Relaxed structures from a DFT study of the C11b WSi2(110) / 7.1 Cl atoms per nm² / C11b WSi2(110) junction

They can include metastable forms and reference structures, such as a clean host or a free molecule. Learned potentials proposed many of the starting structures, and made any amorphous part.

The stack (Cl5Si80W40), relaxed in r2SCAN under constraints:
125
Lattice="9.0292 0 0 4.4599 7.8509 0 0 0 40" pbc="T T F"
Si 1.114 0.648 6.5
Si 5.629 0.648 6.5
W 3.372 1.963 6.5
W 7.887 1.963 6.5
Si 5.631 3.277 6.5
Si 10.145 3.277 6.5
Si 3.344 4.574 6.5
Si 7.858 4.574 6.5
W 5.602 5.888 6.5
W 10.117 5.888 6.5
Si 7.861 7.203 6.5
Si 12.375 7.203 6.5
W 0 0 8.771
W 4.515 0 8.771
Si 2.258 1.314 8.771
Si 6.773 1.314 8.771
Si 4.486 2.611 8.771
Si 9.001 2.611 8.771
W 2.23 3.925 8.771
W 6.745 3.925 8.771
Si 4.488 5.24 8.771
Si 9.003 5.24 8.771
Si 6.716 6.536 8.771
Si 11.231 6.536 8.771
Si 5.636 0.652 11.04
W 3.372 1.962 11.03
W 7.887 1.962 11.029
Si 5.623 3.273 11.037
Si 10.141 3.274 11.038
Si 3.351 4.579 11.04
Si 7.865 4.578 11.036
W 5.602 5.888 11.029
W 10.119 5.89 11.033
Si 7.855 7.2 11.038
Si 12.369 7.199 11.042
Si 1.116 0.649 11.052
W 0.003 0.002 13.294
W 4.517 0.004 13.286
Si 2.257 1.314 13.331
Si 6.774 1.306 13.339
Si 4.491 2.614 13.327
Si 9 2.611 13.323
W 2.235 3.926 13.286
W 6.741 3.924 13.271
Si 4.482 5.244 13.339
Si 9.003 5.24 13.323
Si 6.716 6.535 13.323
Si 11.241 6.543 13.349
W 3.373 1.963 15.536
W 7.887 1.987 15.531
Si 10.171 3.28 15.539
Si 7.837 4.561 15.523
W 5.623 5.877 15.531
W 10.077 5.865 15.521
Si 7.875 7.224 15.539
Si 1.08 0.628 15.565
Si 5.621 0.608 15.588
Si 5.646 3.286 15.558
Si 3.305 4.587 15.588
Si 12.401 7.218 15.77
Cl 3.271 1.904 18.049
Cl 8.065 2.294 18.049
Cl 9.465 5.509 18.049
Cl 5.978 5.879 18.049
Cl 12.085 7.034 18.049
Si 12.402 7.218 20.329
Si 1.081 0.629 20.533
Si 5.622 0.608 20.51
Si 5.647 3.286 20.54
Si 3.306 4.587 20.51
W 3.374 1.963 20.562
W 7.888 1.987 20.568
Si 10.172 3.28 20.559
Si 7.838 4.562 20.575
W 5.624 5.877 20.567
W 10.078 5.865 20.577
Si 7.876 7.224 20.559
Si 11.242 6.543 22.749
W 0.003 0.002 22.804
W 4.518 0.005 22.812
Si 2.258 1.314 22.767
Si 6.774 1.307 22.759
Si 4.492 2.614 22.771
Si 9 2.611 22.775
W 2.236 3.926 22.812
W 6.742 3.924 22.827
Si 4.482 5.245 22.759
Si 9.004 5.24 22.775
Si 6.716 6.536 22.775
Si 1.116 0.65 25.046
Si 5.637 0.652 25.059
W 3.372 1.963 25.068
W 7.888 1.963 25.07
Si 5.624 3.273 25.062
Si 10.141 3.274 25.061
Si 3.351 4.579 25.059
Si 7.866 4.578 25.063
W 5.603 5.889 25.07
W 10.12 5.89 25.065
Si 7.856 7.2 25.061
Si 12.37 7.199 25.056
W 0.001 0 27.328
W 4.515 0 27.328
Si 2.259 1.315 27.328
Si 6.774 1.315 27.328
Si 4.487 2.611 27.328
Si 9.001 2.611 27.328
W 2.231 3.926 27.328
W 6.745 3.926 27.328
Si 4.489 5.24 27.328
Si 9.004 5.24 27.328
Si 6.717 6.537 27.328
Si 11.231 6.537 27.328
Si 1.115 0.649 29.598
Si 5.629 0.649 29.598
W 3.373 1.963 29.598
W 7.888 1.963 29.598
Si 5.631 3.277 29.598
Si 10.146 3.277 29.598
Si 3.345 4.574 29.598
Si 7.859 4.574 29.598
W 5.603 5.888 29.598
W 10.117 5.888 29.598
Si 7.861 7.203 29.598
Si 12.376 7.203 29.598

The stack (Cl5Si80W40), relaxed in r2SCAN under constraints:
125
Lattice="9.0292 0 0 4.4599 7.8509 0 0 0 40" pbc="T T F"
Si 1.114 0.648 6.5
Si 5.629 0.648 6.5
W 3.372 1.963 6.5
W 7.887 1.963 6.5
Si 5.631 3.277 6.5
Si 10.145 3.277 6.5
Si 3.344 4.574 6.5
Si 7.858 4.574 6.5
W 5.602 5.888 6.5
W 10.117 5.888 6.5
Si 7.861 7.203 6.5
Si 12.375 7.203 6.5
W 0 0 8.771
W 4.515 0 8.771
Si 2.258 1.314 8.771
Si 6.773 1.314 8.771
Si 4.486 2.611 8.771
Si 9.001 2.611 8.771
W 2.23 3.925 8.771
W 6.745 3.925 8.771
Si 4.488 5.24 8.771
Si 9.003 5.24 8.771
Si 6.716 6.536 8.771
Si 11.231 6.536 8.771
Si 1.119 0.652 11.038
Si 5.636 0.653 11.037
W 3.372 1.963 11.029
W 7.888 1.963 11.03
Si 5.623 3.274 11.04
Si 3.35 4.577 11.042
Si 7.864 4.576 11.038
W 5.6 5.887 11.033
W 10.117 5.888 11.029
Si 7.854 7.199 11.036
Si 12.368 7.198 11.04
Si 10.143 3.276 11.052
W 4.518 0.002 13.271
W 9.024 0 13.286
Si 2.26 1.314 13.323
Si 6.768 1.312 13.327
Si 4.486 2.619 13.339
Si 9.002 2.612 13.331
W 6.742 3.921 13.286
W 11.257 3.924 13.294
Si 4.478 5.234 13.349
Si 9.004 5.241 13.323
Si 6.716 6.536 13.323
Si 11.237 6.532 13.339
Si 1.089 0.646 15.539
W 3.372 1.939 15.531
W 7.886 1.962 15.536
Si 7.844 4.553 15.539
W 5.642 5.911 15.521
W 10.096 5.9 15.531
Si 7.882 7.215 15.523
Si 5.613 0.639 15.558
Si 5.638 3.318 15.588
Si 10.18 3.297 15.565
Si 12.414 7.189 15.588
Si 3.318 4.559 15.769
Cl 3.195 1.632 18.049
Cl 7.993 2.024 18.049
Cl 3.635 4.743 18.049
Cl 9.742 5.897 18.049
Cl 6.255 6.268 18.049
Si 3.318 4.559 20.328
Si 5.613 0.639 20.54
Si 5.638 3.317 20.51
Si 10.18 3.297 20.533
Si 12.414 7.189 20.51
Si 1.088 0.646 20.56
W 3.372 1.939 20.567
W 7.886 1.962 20.562
Si 7.844 4.553 20.56
W 5.642 5.911 20.577
W 10.096 5.9 20.567
Si 7.882 7.215 20.575
Si 4.478 5.234 22.749
W 4.518 0.002 22.827
W 9.024 -0.001 22.812
Si 2.26 1.314 22.775
Si 6.768 1.312 22.771
Si 4.486 2.619 22.759
Si 9.002 2.612 22.767
W 6.742 3.921 22.812
W 11.257 3.924 22.804
Si 9.003 5.241 22.775
Si 6.716 6.536 22.775
Si 11.237 6.532 22.759
Si 10.143 3.276 25.046
Si 1.119 0.651 25.061
Si 5.636 0.652 25.061
W 3.372 1.963 25.07
W 7.887 1.963 25.068
Si 5.623 3.273 25.059
Si 3.35 4.577 25.056
Si 7.864 4.576 25.061
W 5.6 5.887 25.065
W 10.117 5.888 25.07
Si 7.854 7.199 25.063
Si 12.368 7.198 25.059
W 0 0 27.327
W 4.515 0 27.327
Si 2.258 1.314 27.327
Si 6.773 1.314 27.327
Si 4.486 2.611 27.327
Si 9.001 2.611 27.327
W 2.23 3.925 27.327
W 6.745 3.925 27.327
Si 4.488 5.24 27.327
Si 9.003 5.24 27.327
Si 6.716 6.536 27.327
Si 11.231 6.536 27.327
Si 1.114 0.648 29.598
Si 5.628 0.648 29.598
W 3.372 1.963 29.598
W 7.887 1.963 29.598
Si 5.631 3.277 29.598
Si 10.145 3.277 29.598
Si 3.344 4.574 29.598
Si 7.858 4.574 29.598
W 5.602 5.888 29.598
W 10.117 5.888 29.598
Si 7.861 7.202 29.598
Si 12.375 7.202 29.598

The stack (Cl5Si80W40), relaxed in r2SCAN under constraints:
125
Lattice="9.0292 0 0 4.4599 7.8509 0 0 0 40" pbc="T T F"
Si 1.114 0.648 6.5
Si 5.629 0.648 6.5
W 3.372 1.963 6.5
W 7.887 1.963 6.5
Si 5.631 3.277 6.5
Si 10.145 3.277 6.5
Si 3.344 4.574 6.5
Si 7.858 4.574 6.5
W 5.602 5.888 6.5
W 10.117 5.888 6.5
Si 7.861 7.203 6.5
Si 12.375 7.203 6.5
W 0 0 8.771
W 4.515 0 8.771
Si 2.258 1.314 8.771
Si 6.773 1.314 8.771
Si 4.486 2.611 8.771
Si 9.001 2.611 8.771
W 2.23 3.925 8.771
W 6.745 3.925 8.771
Si 4.488 5.24 8.771
Si 9.003 5.24 8.771
Si 6.716 6.536 8.771
Si 11.231 6.536 8.771
Si 1.113 0.648 11.047
Si 5.638 0.655 11.034
W 3.37 1.963 11.035
W 7.889 1.96 11.04
Si 5.627 3.274 11.036
Si 10.138 3.273 11.039
Si 3.35 4.577 11.033
Si 7.863 4.573 11.037
W 5.601 5.89 11.039
W 10.119 5.888 11.032
Si 7.854 7.199 11.025
Si 12.377 7.203 11.04
W 4.513 0.003 13.268
W 9.019 0.005 13.33
Si 2.259 1.317 13.312
Si 6.778 1.318 13.35
Si 4.497 2.62 13.322
W 2.232 3.927 13.289
W 6.748 3.918 13.292
Si 4.485 5.232 13.335
Si 9.002 5.237 13.304
Si 6.722 6.538 13.324
Si 11.222 6.537 13.306
Si 8.999 2.601 13.362
Si 5.567 0.648 15.52
Si 1.18 0.663 15.537
W 3.383 1.967 15.505
Si 7.861 4.567 15.521
W 5.645 5.875 15.518
W 10.104 5.893 15.496
Si 7.887 7.222 15.542
W 7.9 1.987 15.637
Si 5.666 3.289 15.616
Si 10.193 3.303 15.563
Si 3.344 4.527 15.597
Si 12.395 7.015 15.605
Cl 7.887 0.201 17.538
Cl 3.317 2.006 18.059
Cl 8.273 3.067 18.094
Cl 9.909 5.996 18.059
Cl 5.987 6.139 18.051
Si 1.203 0.955 20.537
Si 5.75 0.951 20.521
Si 5.774 3.594 20.544
Si 3.448 4.876 20.515
Si 12.523 7.542 20.517
W 3.503 2.267 20.572
W 8.023 2.31 20.579
Si 10.315 3.6 20.563
Si 7.967 4.897 20.598
W 5.739 6.194 20.57
W 10.237 6.198 20.572
Si 8.014 7.525 20.573
W 4.648 0.32 22.821
W 9.159 0.319 22.813
Si 2.39 1.632 22.777
Si 6.898 1.631 22.781
Si 4.621 2.931 22.782
Si 9.129 2.928 22.783
W 6.872 4.244 22.831
W 11.395 4.245 22.819
Si 4.614 5.557 22.774
Si 9.14 5.561 22.791
Si 6.844 6.855 22.785
Si 11.368 6.858 22.777
Si 1.25 0.97 25.071
Si 5.766 0.97 25.076
W 3.504 2.281 25.076
W 8.02 2.28 25.076
Si 5.756 3.593 25.077
Si 10.273 3.592 25.073
Si 3.482 4.896 25.075
Si 7.995 4.895 25.076
W 5.733 6.209 25.076
W 10.25 6.206 25.076
Si 7.987 7.519 25.073
Si 12.501 7.518 25.073
W 4.647 0.319 27.341
W 9.162 0.319 27.341
Si 2.391 1.633 27.341
Si 6.905 1.633 27.341
Si 4.619 2.93 27.341
Si 9.133 2.93 27.341
W 6.877 4.244 27.341
W 11.392 4.244 27.341
Si 4.621 5.559 27.341
Si 9.135 5.559 27.341
Si 6.849 6.855 27.341
Si 11.363 6.855 27.341
Si 1.246 0.967 29.612
Si 5.761 0.967 29.612
W 3.505 2.281 29.612
W 8.019 2.281 29.612
Si 5.763 3.596 29.612
Si 10.278 3.596 29.612
Si 3.476 4.892 29.612
Si 7.991 4.892 29.612
W 5.735 6.207 29.612
W 10.249 6.207 29.612
Si 7.993 7.521 29.612
Si 12.508 7.521 29.612

The stack (Cl5Si82W41), relaxed in r2SCAN under constraints:
128
Lattice="9.0292 0 0 4.4599 7.8509 0 0 0 40" pbc="T T F"
Si 1.114 0.648 6.5
Si 5.629 0.648 6.5
W 3.372 1.963 6.5
W 7.887 1.963 6.5
Si 5.631 3.277 6.5
Si 10.145 3.277 6.5
Si 3.344 4.574 6.5
Si 7.858 4.574 6.5
W 5.602 5.888 6.5
W 10.117 5.888 6.5
Si 7.861 7.203 6.5
Si 12.375 7.203 6.5
W 0 0 8.771
W 4.515 0 8.771
Si 2.258 1.314 8.771
Si 6.773 1.314 8.771
Si 4.486 2.611 8.771
Si 9.001 2.611 8.771
W 2.23 3.925 8.771
W 6.745 3.925 8.771
Si 4.488 5.24 8.771
Si 9.003 5.24 8.771
Si 6.716 6.536 8.771
Si 11.231 6.536 8.771
Si 1.118 0.65 11.036
Si 5.634 0.65 11.038
W 3.372 1.963 11.035
W 7.888 1.962 11.036
Si 5.625 3.274 11.03
Si 10.143 3.275 11.042
Si 3.348 4.578 11.038
Si 7.864 4.577 11.037
W 5.602 5.889 11.036
W 10.117 5.888 11.035
Si 7.858 7.202 11.042
Si 12.369 7.199 11.041
W 4.522 0 13.299
Si 2.252 1.311 13.332
Si 6.765 1.31 13.332
Si 4.496 2.617 13.323
Si 9 2.606 13.321
W 2.234 3.932 13.299
W 6.74 3.923 13.283
Si 4.48 5.235 13.332
Si 9.01 5.244 13.327
Si 6.712 6.538 13.321
Si 11.239 6.541 13.346
W 13.481 7.846 13.295
W 7.907 1.985 15.521
Si 10.178 3.285 15.537
Si 7.831 4.558 15.494
W 5.632 5.895 15.521
Si 7.884 7.227 15.537
Si 1.094 0.637 15.575
Si 5.6 0.661 15.626
W 3.342 1.945 15.557
Si 5.647 3.287 15.617
Si 3.341 4.542 15.626
W 10.097 5.877 15.594
Si 12.411 7.223 15.6
Si 2.972 1.73 18.041
Cl 8.155 2.34 18.029
Cl 9.8 5.704 17.978
Cl 6.063 5.935 18.029
Cl 4.691 2.731 19.129
Cl 12.276 7.145 19.35
Si 10.025 2.163 19.355
Si 6.832 7.649 19.355
W 0.367 0.214 20.977
Si 4.929 0.209 21.631
Si 2.616 4.182 21.631
Si 7.159 4.167 21.581
Si 9.302 5.414 21.56
Si 2.612 1.52 21.73
Si 7.109 1.538 21.702
W 4.851 2.823 21.717
W 9.38 2.798 21.698
Si 4.848 5.422 21.702
W 7.065 6.774 21.698
W 11.605 6.755 21.727
Si 12.744 7.417 23.821
W 1.488 0.866 23.922
Si 3.751 2.183 23.923
Si 8.252 2.163 23.915
Si 5.988 3.485 23.896
Si 10.498 3.491 23.903
W 8.234 4.793 23.93
Si 5.957 6.107 23.915
Si 10.475 6.097 23.92
Si 8.221 7.404 23.903
W 5.992 0.869 23.956
W 3.716 4.781 23.956
Si 0.363 0.212 26.182
Si 4.879 0.211 26.195
Si 2.598 1.512 26.171
Si 7.12 1.513 26.184
W 4.857 2.827 26.208
W 9.37 2.827 26.199
Si 2.593 4.138 26.195
Si 7.11 4.138 26.186
Si 4.832 5.444 26.184
Si 9.348 5.441 26.186
W 7.086 6.751 26.199
W 11.603 6.753 26.199
W 1.484 0.864 28.458
W 5.998 0.864 28.458
Si 3.742 2.178 28.458
Si 8.257 2.178 28.458
Si 5.97 3.475 28.458
Si 10.485 3.475 28.458
W 3.714 4.789 28.458
W 8.228 4.789 28.458
Si 5.972 6.104 28.458
Si 10.487 6.104 28.458
Si 8.2 7.4 28.458
Si 12.714 7.4 28.458
Si 0.37 0.215 30.729
Si 4.884 0.215 30.729
Si 2.598 1.512 30.729
Si 7.112 1.512 30.729
W 4.856 2.826 30.729
W 9.371 2.826 30.729
Si 2.6 4.141 30.729
Si 7.114 4.141 30.729
Si 4.828 5.438 30.729
Si 9.342 5.438 30.729
W 7.086 6.752 30.729
W 11.601 6.752 30.729

The stack (Cl5Si78W39), relaxed in r2SCAN under constraints:
122
Lattice="9.0292 0 0 4.4599 7.8509 0 0 0 40" pbc="T T F"
Si 1.114 0.648 6.5
Si 5.629 0.648 6.5
W 3.372 1.963 6.5
W 7.887 1.963 6.5
Si 5.631 3.277 6.5
Si 10.145 3.277 6.5
Si 3.344 4.574 6.5
Si 7.858 4.574 6.5
W 5.602 5.888 6.5
W 10.117 5.888 6.5
Si 7.861 7.203 6.5
Si 12.375 7.203 6.5
W 0 0 8.771
W 4.515 0 8.771
Si 2.258 1.314 8.771
Si 6.773 1.314 8.771
Si 4.486 2.611 8.771
Si 9.001 2.611 8.771
W 2.23 3.925 8.771
W 6.745 3.925 8.771
Si 4.488 5.24 8.771
Si 9.003 5.24 8.771
Si 6.716 6.536 8.771
Si 11.231 6.536 8.771
Si 1.118 0.652 11.038
Si 5.635 0.652 11.038
W 3.372 1.963 11.039
W 7.888 1.961 11.037
Si 5.626 3.273 11.035
Si 10.139 3.273 11.038
Si 3.348 4.577 11.034
Si 7.864 4.576 11.035
W 5.602 5.889 11.038
W 10.117 5.888 11.039
Si 7.856 7.2 11.034
Si 12.37 7.2 11.038
W 4.515 0.001 13.295
W 9.028 0.002 13.299
Si 2.257 1.314 13.333
Si 6.774 1.314 13.336
Si 4.487 2.612 13.327
Si 9.001 2.61 13.336
W 6.747 3.921 13.288
W 11.258 3.925 13.295
Si 4.485 5.238 13.323
Si 9.002 5.24 13.327
Si 6.72 6.538 13.323
Si 11.232 6.538 13.333
W 3.37 1.965 15.537
W 5.608 5.878 15.519
W 10.116 5.891 15.537
Si 1.086 0.625 15.578
Si 5.6 0.637 15.561
W 7.883 1.969 15.581
Si 5.645 3.298 15.555
Si 10.169 3.296 15.561
Si 3.326 4.561 15.573
Si 7.833 4.571 15.555
Si 7.881 7.212 15.573
Si 12.409 7.216 15.578
Cl 7.804 2.105 18.011
Cl 3.299 1.892 18.075
Cl 5.645 5.81 18.06
Cl 10.215 5.917 18.075
Cl 4.494 7.792 20.298
W 3.416 1.963 20.543
Si 3.292 4.567 20.547
W 5.715 5.694 20.515
W 10.094 5.85 20.543
Si 7.892 7.244 20.547
Si 5.678 0.534 20.552
Si 5.54 3.212 20.65
Si 10.22 3.177 20.552
Si 7.959 4.62 20.65
Si 2.236 1.27 22.649
Si 11.28 6.534 22.649
Si 6.811 1.276 22.667
Si 9.014 2.559 22.667
Si 4.481 5.179 22.737
Si 6.772 6.512 22.737
Si 4.497 2.568 22.819
W 2.239 3.896 22.819
W 6.76 3.898 22.827
Si 9.034 5.209 22.819
W 4.496 7.789 22.794
W 8.995 7.828 22.819
Si 1.139 0.622 25.006
Si 5.669 0.619 25.016
W 7.907 1.927 25.05
Si 10.15 3.227 25.016
Si 3.363 4.553 25.039
W 5.62 5.858 25.032
Si 7.868 7.176 25.039
Si 12.385 7.168 25.006
W 3.385 1.93 25.064
Si 5.645 3.235 25.053
Si 7.888 4.54 25.053
W 10.138 5.86 25.064
Si 2.276 1.283 27.303
Si 6.791 1.283 27.303
Si 4.504 2.579 27.303
Si 9.019 2.579 27.303
W 2.248 3.894 27.303
W 6.763 3.894 27.303
Si 4.506 5.208 27.303
Si 9.021 5.208 27.303
Si 6.734 6.505 27.303
Si 11.249 6.505 27.303
W 4.478 7.819 27.303
W 8.993 7.819 27.303
Si 1.132 0.617 29.574
Si 5.647 0.617 29.574
W 3.39 1.931 29.574
W 7.905 1.931 29.574
Si 5.649 3.245 29.574
Si 10.163 3.245 29.574
Si 3.362 4.542 29.574
Si 7.877 4.542 29.574
W 5.62 5.856 29.574
W 10.135 5.856 29.574
Si 7.879 7.171 29.574
Si 12.393 7.171 29.574

The stack (Cl5Si82W41), relaxed in r2SCAN under constraints:
128
Lattice="9.0292 0 0 4.4599 7.8509 0 0 0 40" pbc="T T F"
Si 1.114 0.648 6.5
Si 5.629 0.648 6.5
W 3.372 1.963 6.5
W 7.887 1.963 6.5
Si 5.631 3.277 6.5
Si 10.145 3.277 6.5
Si 3.344 4.574 6.5
Si 7.858 4.574 6.5
W 5.602 5.888 6.5
W 10.117 5.888 6.5
Si 7.861 7.203 6.5
Si 12.375 7.203 6.5
W 0 0 8.771
W 4.515 0 8.771
Si 2.258 1.314 8.771
Si 6.773 1.314 8.771
Si 4.486 2.611 8.771
Si 9.001 2.611 8.771
W 2.23 3.925 8.771
W 6.745 3.925 8.771
Si 4.488 5.24 8.771
Si 9.003 5.24 8.771
Si 6.716 6.536 8.771
Si 11.231 6.536 8.771
Si 1.121 0.65 11.039
Si 5.633 0.651 11.043
W 3.374 1.961 11.037
W 7.886 1.962 11.031
Si 5.624 3.273 11.035
Si 10.144 3.277 11.039
Si 3.348 4.577 11.039
Si 7.86 4.578 11.036
W 5.602 5.888 11.032
W 10.115 5.892 11.032
Si 7.857 7.201 11.049
Si 12.369 7.2 11.036
W 4.518 0.005 13.313
Si 2.263 1.319 13.341
Si 6.762 1.307 13.336
Si 4.495 2.62 13.341
Si 8.992 2.608 13.3
W 6.737 3.925 13.28
W 11.263 3.935 13.293
Si 4.485 5.236 13.328
Si 8.997 5.237 13.314
Si 6.716 6.537 13.334
Si 11.242 6.544 13.336
W 4.459 7.847 13.281
Si 1.083 0.612 15.537
W 3.326 1.972 15.545
W 7.893 1.978 15.505
Si 10.115 3.283 15.499
Si 7.85 4.551 15.53
W 5.633 5.89 15.538
Si 5.653 3.269 15.606
Si 3.371 4.565 15.609
W 10.137 5.861 15.554
Si 7.91 7.229 15.591
Si 12.417 7.208 15.601
Si 5.588 0.641 15.671
Si 10.473 5.358 17.939
Cl 2.352 1.983 17.988
Cl 8.098 1.962 18.033
Cl 6.127 5.929 18.005
Cl 12.031 6.602 18.92
Cl 5.275 2.64 19.027
W 9.584 3.43 19.156
Si 8.277 5.52 19.338
Si 7.802 3.881 21.166
Si 10.063 5.192 21.242
Si 5.56 7.847 21.331
Si 5.581 0 21.442
Si 7.81 1.229 21.409
Si 3.275 1.257 21.374
W 5.559 2.578 21.415
Si 3.321 3.914 21.417
Si 5.509 5.231 21.396
W 10.113 2.566 21.467
W 12.296 6.498 21.458
W 7.778 6.572 21.484
Si 4.452 1.935 23.635
Si 6.691 3.238 23.626
W 8.944 4.537 23.598
Si 6.673 5.857 23.641
Si 11.196 5.857 23.632
Si 4.409 7.161 23.638
W 2.191 0.63 23.702
W 6.712 0.623 23.7
Si 8.953 1.928 23.661
Si 2.186 3.243 23.662
W 4.435 4.547 23.697
Si 8.922 7.165 23.655
Si 3.317 1.279 25.928
Si 7.831 1.277 25.931
W 5.574 2.59 25.944
W 10.078 2.597 25.937
Si 3.309 3.898 25.93
Si 7.824 3.903 25.913
Si 5.547 5.202 25.928
Si 10.053 5.199 25.912
W 7.801 6.507 25.934
W 12.308 6.511 25.942
Si 5.533 7.823 25.932
Si 10.049 7.825 25.932
W 2.195 0.625 28.198
W 6.71 0.625 28.198
Si 4.454 1.94 28.198
Si 8.968 1.94 28.198
Si 2.167 3.236 28.198
Si 6.681 3.236 28.198
W 4.425 4.551 28.198
W 8.94 4.551 28.198
Si 6.684 5.865 28.198
Si 11.198 5.865 28.198
Si 4.397 7.162 28.198
Si 8.911 7.162 28.198
Si 3.309 1.274 30.469
Si 7.824 1.274 30.469
W 5.567 2.588 30.469
W 10.082 2.588 30.469
Si 3.311 3.903 30.469
Si 7.826 3.903 30.469
Si 5.539 5.199 30.469
Si 10.054 5.199 30.469
W 7.797 6.514 30.469
W 12.312 6.514 30.469
Si 5.541 7.828 30.469
Si 10.056 7.828 30.469

The stack (Cl5Si82W41), relaxed in r2SCAN under constraints:
128
Lattice="9.0292 0 0 4.4599 7.8509 0 0 0 40" pbc="T T F"
Si 1.114 0.648 6.5
Si 5.629 0.648 6.5
W 3.372 1.963 6.5
W 7.887 1.963 6.5
Si 5.631 3.277 6.5
Si 10.145 3.277 6.5
Si 3.344 4.574 6.5
Si 7.858 4.574 6.5
W 5.602 5.888 6.5
W 10.117 5.888 6.5
Si 7.861 7.203 6.5
Si 12.375 7.203 6.5
W 0 0 8.771
W 4.515 0 8.771
Si 2.258 1.314 8.771
Si 6.773 1.314 8.771
Si 4.486 2.611 8.771
Si 9.001 2.611 8.771
W 2.23 3.925 8.771
W 6.745 3.925 8.771
Si 4.488 5.24 8.771
Si 9.003 5.24 8.771
Si 6.716 6.536 8.771
Si 11.231 6.536 8.771
Si 5.635 0.65 11.038
Si 1.117 0.65 11.041
W 3.371 1.961 11.033
W 7.888 1.961 11.033
Si 5.624 3.273 11.027
Si 10.143 3.274 11.041
Si 3.348 4.578 11.039
Si 7.864 4.577 11.034
W 5.601 5.891 11.034
W 10.118 5.888 11.032
Si 7.856 7.202 11.042
Si 12.369 7.2 11.046
Si 2.249 1.308 13.346
Si 6.764 1.31 13.328
Si 4.495 2.616 13.315
Si 9.002 2.607 13.319
W 6.738 3.926 13.271
W 11.26 3.932 13.294
Si 4.479 5.236 13.329
Si 9.011 5.243 13.318
Si 6.711 6.54 13.322
Si 11.241 6.541 13.35
W 8.985 7.847 13.292
W 13.482 7.846 13.304
W 3.341 1.944 15.545
W 7.89 1.998 15.511
Si 7.836 4.57 15.469
W 5.637 5.886 15.525
Si 7.892 7.23 15.54
Si 1.079 0.647 15.63
Si 5.596 0.668 15.62
Si 5.627 3.29 15.593
Si 10.178 3.28 15.553
Si 3.353 4.549 15.603
W 10.103 5.875 15.594
Si 12.406 7.235 15.616
Si 2.796 1.73 18.021
Cl 7.92 2.525 17.984
Cl 9.891 5.7 17.978
Cl 6.281 5.973 18.006
Cl 4.64 2.737 19.006
Si 9.852 2.542 19.09
Cl 12.567 7.197 19.071
W 1.495 0.042 19.478
Si 2.729 1.392 21.299
Si 5.021 0.091 21.442
Si 7.229 4.05 21.423
Si 9.381 5.333 21.419
Si 7.141 1.423 21.477
W 4.927 2.709 21.538
W 9.469 2.71 21.485
Si 2.692 4.072 21.458
Si 4.901 5.285 21.493
W 7.159 6.646 21.501
Si 0.354 0.134 21.624
W 11.708 6.648 21.565
W 1.57 0.747 23.75
Si 3.82 2.055 23.711
Si 8.321 2.062 23.733
Si 6.061 3.365 23.723
Si 10.578 3.358 23.702
Si 6.049 5.979 23.718
Si 10.541 5.972 23.726
Si 8.29 7.291 23.712
W 6.077 0.745 23.775
W 3.793 4.668 23.781
W 8.31 4.665 23.77
Si 12.777 7.263 23.77
Si 0.448 0.097 26.005
Si 4.954 0.093 26.01
Si 2.682 1.4 26.014
Si 7.194 1.4 26.017
W 4.932 2.707 26.028
W 9.449 2.707 26.024
Si 2.67 4.018 26.01
Si 7.186 4.02 26.011
Si 4.914 5.319 26.014
Si 9.425 5.321 26.01
W 7.164 6.636 26.02
W 11.676 6.633 26.032
W 1.562 0.746 28.282
W 6.076 0.746 28.282
Si 3.82 2.06 28.282
Si 8.335 2.06 28.282
Si 6.048 3.357 28.282
Si 10.562 3.357 28.282
W 3.792 4.671 28.282
W 8.306 4.671 28.282
Si 6.05 5.985 28.282
Si 10.565 5.985 28.282
Si 8.278 7.282 28.282
Si 12.792 7.282 28.282
Si 0.448 0.097 30.553
Si 4.962 0.097 30.553
Si 2.675 1.394 30.553
Si 7.19 1.394 30.553
W 4.934 2.708 30.553
W 9.448 2.708 30.553
Si 2.678 4.023 30.553
Si 7.192 4.023 30.553
Si 4.905 5.319 30.553
Si 9.42 5.319 30.553
W 7.164 6.634 30.553
W 11.678 6.634 30.553
